Relaxed surfaces of Na6MnTe4 (P63mc)

Miller indices refer to the conventional cell with roughly a = 10.1 Å, c = 7.7 Å. A slab's termination, or an adsorbate's site, needn't be the most stable one. Unless it was free, the lattice is the bulk crystal's, which may come from another functional.

A (10-10) slab (8 Mn, 48 Na and 32 Te atoms), relaxed in r2SCAN+rVV10:
88
Lattice="12.5717 0 0 3.335 12.1212 0 0 0 31.2313" pbc="T T F"
Na 11.999 0.753 7.792
Na 7.38 6.814 7.792
Na 8.111 1.494 8.366
Na 12.316 4.698 8.367
Na 3.493 7.555 8.366
Na 7.698 10.759 8.367
Te 2.283 0.786 8.601
Te 6.589 4.07 8.599
Te 10.236 6.847 8.601
Te 14.543 10.13 8.599
Na 3.962 3.051 9.576
Na 11.915 9.111 9.576
Te 10.611 2.574 9.828
Mn 8.935 4.771 9.814
Te 5.993 8.635 9.828
Mn 4.317 10.832 9.814
Te 2.096 5.501 10.11
Te 10.049 11.561 10.11
Na 0.925 2.285 11.098
Na 5.505 5.776 11.097
Na 8.878 8.346 11.098
Na 13.459 11.836 11.097
Na 7.113 2.358 11.544
Na 11.746 5.889 11.544
Na 2.495 8.419 11.544
Na 7.128 11.949 11.544
Te 8.434 5.43 12.437
Te 3.816 11.491 12.437
Mn 2.602 4.834 12.703
Mn 10.555 10.894 12.703
Te 4.257 2.663 12.786
Te 12.21 8.724 12.786
Na 10.283 3.004 13.006
Na 5.664 9.065 13.006
Te 8.508 0.775 13.999
Te 12.902 4.124 14
Te 3.89 6.836 13.999
Te 8.284 10.185 14
Na 1.766 1.348 14.343
Na 6.186 4.716 14.344
Na 9.719 7.408 14.343
Na 14.14 10.776 14.344
Na 5.492 1.042 15.2
Na 13.445 7.103 15.2
Na 3.183 4.072 16.031
Na 11.136 10.132 16.031
Na 8.495 1.684 16.887
Na 12.028 4.378 16.888
Na 3.877 7.745 16.887
Na 7.41 10.438 16.888
Te 2.639 1.093 17.231
Te 6.198 3.805 17.231
Te 10.593 7.154 17.231
Te 14.152 9.865 17.231
Na 7.973 6.034 18.225
Na 3.355 12.094 18.225
Te 1.948 5.693 18.444
Te 9.901 11.753 18.444
Mn 4.911 1.802 18.527
Mn 12.865 7.863 18.527
Te 10.743 2.399 18.794
Te 6.125 8.46 18.794
Na 1.483 2.858 19.687
Na 4.804 5.388 19.687
Na 9.436 8.918 19.687
Na 12.757 11.448 19.687
Na 7.814 2.744 20.134
Na 11.187 5.314 20.134
Na 3.196 8.804 20.134
Na 6.569 11.375 20.134
Te 4.404 2.469 21.12
Te 12.357 8.53 21.12
Mn 11.244 1.74 21.417
Te 8.301 5.603 21.403
Mn 6.626 7.801 21.417
Te 3.683 11.664 21.403
Na 6.27 0.019 21.655
Na 14.224 6.08 21.655
Te 8.898 1.038 22.631
Te 12.545 3.816 22.63
Te 4.28 7.098 22.631
Te 7.926 9.876 22.63
Na 2.053 1.667 22.864
Na 5.801 4.523 22.864
Na 10.007 7.728 22.864
Na 13.754 10.583 22.864
Na 9.689 3.782 23.439
Na 5.071 9.842 23.439

A (11-20) slab (12 Mn, 72 Na and 48 Te atoms), relaxed in r2SCAN+rVV10:
132
Lattice="15.2394 0 0 0 17.3194 0 0 0 30.3242" pbc="T T F"
Na 3.708 7.295 7.549
Na 11.328 7.295 7.549
Na 7.519 10.026 7.549
Na 15.138 10.026 7.549
Te 0.73 7.161 7.92
Te 8.35 7.161 7.92
Te 4.54 10.159 7.919
Te 12.159 10.159 7.919
Na 6.654 4.748 8.368
Na 14.273 4.748 8.368
Na 2.844 12.572 8.368
Na 10.464 12.572 8.368
Mn 1.602 5.738 10.101
Mn 9.222 5.738 10.101
Mn 5.412 11.58 10.101
Mn 13.032 11.58 10.101
Na 3.715 2.681 10.196
Na 11.334 2.681 10.196
Te 0.739 3.141 10.2
Te 8.358 3.141 10.2
Te 4.361 5.72 10.153
Te 11.981 5.72 10.153
Na 6.306 8.208 10.182
Na 13.926 8.208 10.182
Na 2.497 9.111 10.182
Na 10.116 9.111 10.182
Te 0.552 11.6 10.153
Te 8.172 11.6 10.153
Te 4.55 14.177 10.201
Te 12.169 14.177 10.201
Na 7.525 14.639 10.197
Na 15.145 14.639 10.197
Na 6.366 4.54 12.315
Na 13.985 4.54 12.315
Na 2.556 12.779 12.316
Na 10.176 12.779 12.316
Na 7.583 1.293 12.429
Na 15.202 1.293 12.429
Te 0.802 7.061 12.378
Te 8.421 7.061 12.378
Te 4.611 10.259 12.379
Te 12.231 10.259 12.379
Na 3.773 16.026 12.429
Na 11.393 16.026 12.429
Te 4.505 1.602 12.922
Te 12.125 1.602 12.922
Na 3.859 7.37 12.911
Na 11.479 7.37 12.911
Na 0.049 9.949 12.911
Na 7.669 9.949 12.911
Te 0.696 15.718 12.923
Te 8.316 15.718 12.923
Na 2.454 4.121 13.067
Na 10.074 4.121 13.067
Na 6.265 13.198 13.067
Na 13.884 13.198 13.067
Na 2.451 0.472 15.162
Na 10.07 0.472 15.162
Te 0.457 2.902 15.162
Mn 5.346 2.886 15.162
Te 8.077 2.902 15.162
Mn 12.965 2.886 15.162
Te 4.558 5.478 15.162
Te 12.178 5.478 15.162
Na 0.021 6.122 15.162
Na 7.641 6.122 15.162
Na 3.831 11.197 15.162
Na 11.451 11.197 15.162
Te 0.748 11.84 15.162
Te 8.367 11.84 15.162
Mn 1.537 14.431 15.162
Te 4.268 14.417 15.162
Mn 9.156 14.431 15.162
Te 11.887 14.417 15.162
Na 6.261 16.847 15.162
Na 13.881 16.847 15.162
Na 2.454 4.121 17.257
Na 10.074 4.121 17.257
Na 6.265 13.198 17.257
Na 13.884 13.198 17.257
Te 4.505 1.602 17.402
Te 12.125 1.602 17.402
Na 3.859 7.37 17.413
Na 11.479 7.37 17.413
Na 0.049 9.949 17.413
Na 7.669 9.949 17.413
Te 0.696 15.718 17.401
Te 8.316 15.718 17.401
Na 7.583 1.293 17.895
Na 15.202 1.293 17.895
Te 0.802 7.061 17.946
Te 8.421 7.061 17.946
Te 4.611 10.259 17.946
Te 12.231 10.259 17.946
Na 3.773 16.026 17.895
Na 11.393 16.026 17.895
Na 6.366 4.54 18.009
Na 13.985 4.54 18.009
Na 2.556 12.779 18.009
Na 10.176 12.779 18.009
Na 3.715 2.681 20.128
Na 11.334 2.681 20.128
Te 0.739 3.141 20.124
Te 8.358 3.141 20.124
Na 6.306 8.208 20.142
Na 13.926 8.208 20.142
Na 2.497 9.111 20.142
Na 10.116 9.111 20.142
Te 4.55 14.177 20.123
Te 12.169 14.177 20.123
Na 7.525 14.639 20.127
Na 15.145 14.639 20.127
Mn 1.602 5.738 20.223
Te 4.361 5.72 20.171
Mn 9.222 5.738 20.223
Te 11.981 5.72 20.171
Te 0.552 11.6 20.171
Mn 5.412 11.58 20.223
Te 8.172 11.6 20.171
Mn 13.032 11.58 20.223
Na 6.654 4.748 21.956
Na 14.273 4.748 21.956
Na 2.844 12.572 21.956
Na 10.464 12.572 21.956
Te 0.73 7.161 22.404
Te 8.35 7.161 22.404
Te 4.54 10.159 22.405
Te 12.159 10.159 22.405
Na 3.708 7.295 22.775
Na 11.328 7.295 22.775
Na 7.519 10.026 22.775
Na 15.138 10.026 22.775

A (0001) slab (8 Mn, 48 Na and 32 Te atoms), relaxed in r2SCAN+rVV10 with the first 38 atoms held:
88
Lattice="9.9993 0 0 0 17.3194 0 0 0 30.0594" pbc="T T F"
Na 0 2.595 12.538
Na 2.752 7.362 12.538
Na 7.247 7.362 12.538
Na 5 11.255 12.538
Na 2.247 16.022 12.538
Na 7.752 16.022 12.538
Te 0 5.773 13.028
Te 5 14.433 13.028
Te 2.763 1.595 13.272
Te 7.237 1.595 13.272
Te 5 5.47 13.272
Te 2.237 10.255 13.272
Te 7.762 10.255 13.272
Te 0 14.129 13.272
Mn 5 2.887 14.104
Mn 0 11.546 14.104
Na 2.107 4.557 15.03
Na 7.893 4.557 15.03
Na 0 8.206 15.03
Na 2.893 13.217 15.03
Na 7.106 13.217 15.03
Na 5 16.865 15.03
Na 2.247 1.297 16.347
Na 7.752 1.297 16.347
Na 5 6.065 16.347
Na 2.752 9.957 16.347
Na 7.247 9.957 16.347
Na 0 14.724 16.347
Te 5 2.887 16.838
Te 0 11.546 16.838
Te 0 3.19 17.082
Te 2.237 7.065 17.082
Te 7.762 7.065 17.082
Te 5 11.85 17.082
Te 2.763 15.724 17.082
Te 7.237 15.724 17.082
Mn 0 5.773 17.914
Mn 5 14.433 17.914
Na 7.767 4.367 7.922
Na 2.828 12.985 7.94
Na 5.269 17.224 7.896
Na 7.66 10.077 8.607
Te 5.229 2.798 9.038
Na 2.406 1.503 9.07
Na 4.901 5.939 9.149
Te 0.297 11.641 9.077
Na 0.036 14.67 9.244
Te 2.882 15.794 9.327
Te 7.686 7.069 9.433
Te 0.035 3.185 9.503
Te 2.224 7.033 9.538
Te 5.187 11.795 9.454
Te 7.302 15.734 9.497
Na 2.826 9.899 9.555
Na 7.818 1.297 9.985
Mn 9.975 5.813 10.274
Mn 5.088 14.383 10.293
Na 9.987 9.132 11.126
Na 8.016 12.624 11.11
Na 2.864 4.176 11.189
Na 4.949 0.456 11.337
Na 7.11 4.218 11.341
Na 2.098 12.739 11.382
Na 0.001 8.982 18.722
Na 7.753 12.879 18.719
Na 2.847 4.094 18.776
Na 4.918 0.358 18.884
Na 7.13 4.13 18.881
Na 2.247 12.934 18.876
Na 2.771 7.344 20.056
Na 9.93 2.643 20.172
Na 7.199 7.288 20.227
Na 4.942 11.247 20.176
Na 7.618 16.041 20.155
Te 5.02 14.327 20.633
Te 7.24 1.579 20.677
Te 0.001 5.841 20.683
Na 2.39 15.958 20.674
Te 2.206 10.171 20.824
Mn 0.015 11.584 20.844
Te 9.897 14.183 20.808
Te 2.674 1.659 20.909
Te 4.904 5.473 20.944
Te 7.728 10.232 21.016
Mn 5.035 2.831 21.162
Na 2.291 4.416 22.209
Na 0.024 8.508 22.211
Na 7.336 13.129 22.224

A (21-31) slab (8 Mn, 48 Na and 32 Te atoms), relaxed in r2SCAN+rVV10 with the first 34 atoms held:
88
Lattice="12.5717 0 0 5.26 17.4516 0 0 0 27.2105" pbc="T T F"
Na 13.083 13.04 11.528
Na 10.417 0.861 11.745
Na 7.074 9.267 11.666
Te 3.669 4.18 11.772
Na 10.252 4.664 11.832
Na 4.608 15.132 11.826
Na 4.132 1.086 12.139
Na 14.349 6.756 12.13
Te 6.36 12.675 12.079
Te 7.61 6.106 12.159
Te 10.597 14.938 12.273
Na 4.086 10.675 12.879
Te 7.498 1.23 13.108
Te 9.919 10.32 13.425
Na 7.708 15.268 13.485
Mn 0.708 0.806 13.7
Te 12.004 3.199 13.821
Na 6.156 3.859 13.786
Na 13.994 15.493 13.88
Na 4.765 7.087 13.959
Te 14.425 12.289 14.137
Mn 7.635 11.564 14.202
Na 8.465 7.778 14.535
Na 2.456 4.005 14.674
Na 12.561 9.87 14.834
Na 11.059 13.051 14.753
Te 16.882 16.37 14.779
Na 10.894 16.854 14.839
Na 9.731 1.494 15.138
Te 14.314 7.413 15.086
Na 4.773 13.276 15.147
Te 2.991 0.845 15.166
Te 5.978 9.676 15.281
Na 12.04 5.413 15.887
Te 1.354 3.12 7.423
Na 4.299 2.62 7.661
Te 8.65 13.715 7.795
Na 5.606 8.177 8.023
Mn 9.8 11.382 8.022
Te 5.811 5.225 8.123
Na 8.505 0.356 8.323
Mn 11.883 4.364 8.403
Na 12.317 0.853 8.573
Na 11.564 14.528 8.715
Te 8.225 9.365 8.764
Na 2.701 5.457 8.9
Te 5.634 0.36 9.09
Na 8.651 6.188 9.066
Na 6.538 11.983 9.057
Na 13.929 9.039 9.245
Te 12.19 11.435 9.169
Te 9.901 2.846 9.303
Na 8.635 15.876 9.838
Te 12.211 6.51 9.95
Na 6.843 3.07 10.336
Te 14.565 15.61 10.339
Na 10.652 9.088 10.642
Mn 5.329 6.047 10.661
Te 4.009 8.491 10.688
Na 0.957 3.123 10.897
Na 9.392 12.407 11.017
Te 1.192 0.033 11.169
Mn 12.274 16.806 11.191
Na 3.018 9.986 16.341
Te 8.136 13.235 16.338
Te 5.296 4.928 16.442
Na 9.533 10.14 16.671
Na 6.714 15.89 16.67
Na 12.603 2.112 16.763
Mn 13.979 13.021 16.768
Te 12.526 15.395 16.838
Na 8.243 4.435 17.008
Mn 3.097 6.402 17.321
Te 9.72 7.057 17.358
Na 3.546 2.796 17.587
Na 15.432 16.252 17.618
Na 6.439 7.538 17.68
Te 12.328 11.037 17.779
Na 5.852 11.259 17.912
Na 7.225 0.693 17.966
Te 9.806 2.013 18.126
Na 12.908 7.94 18.061
Te 16.293 13.348 18.156
Na 10.598 13.489 18.153
Te 13.831 4.56 18.28
Te 3.737 8.473 18.961
Na 10.922 4.706 19.119
Na 14.852 11.056 19.566
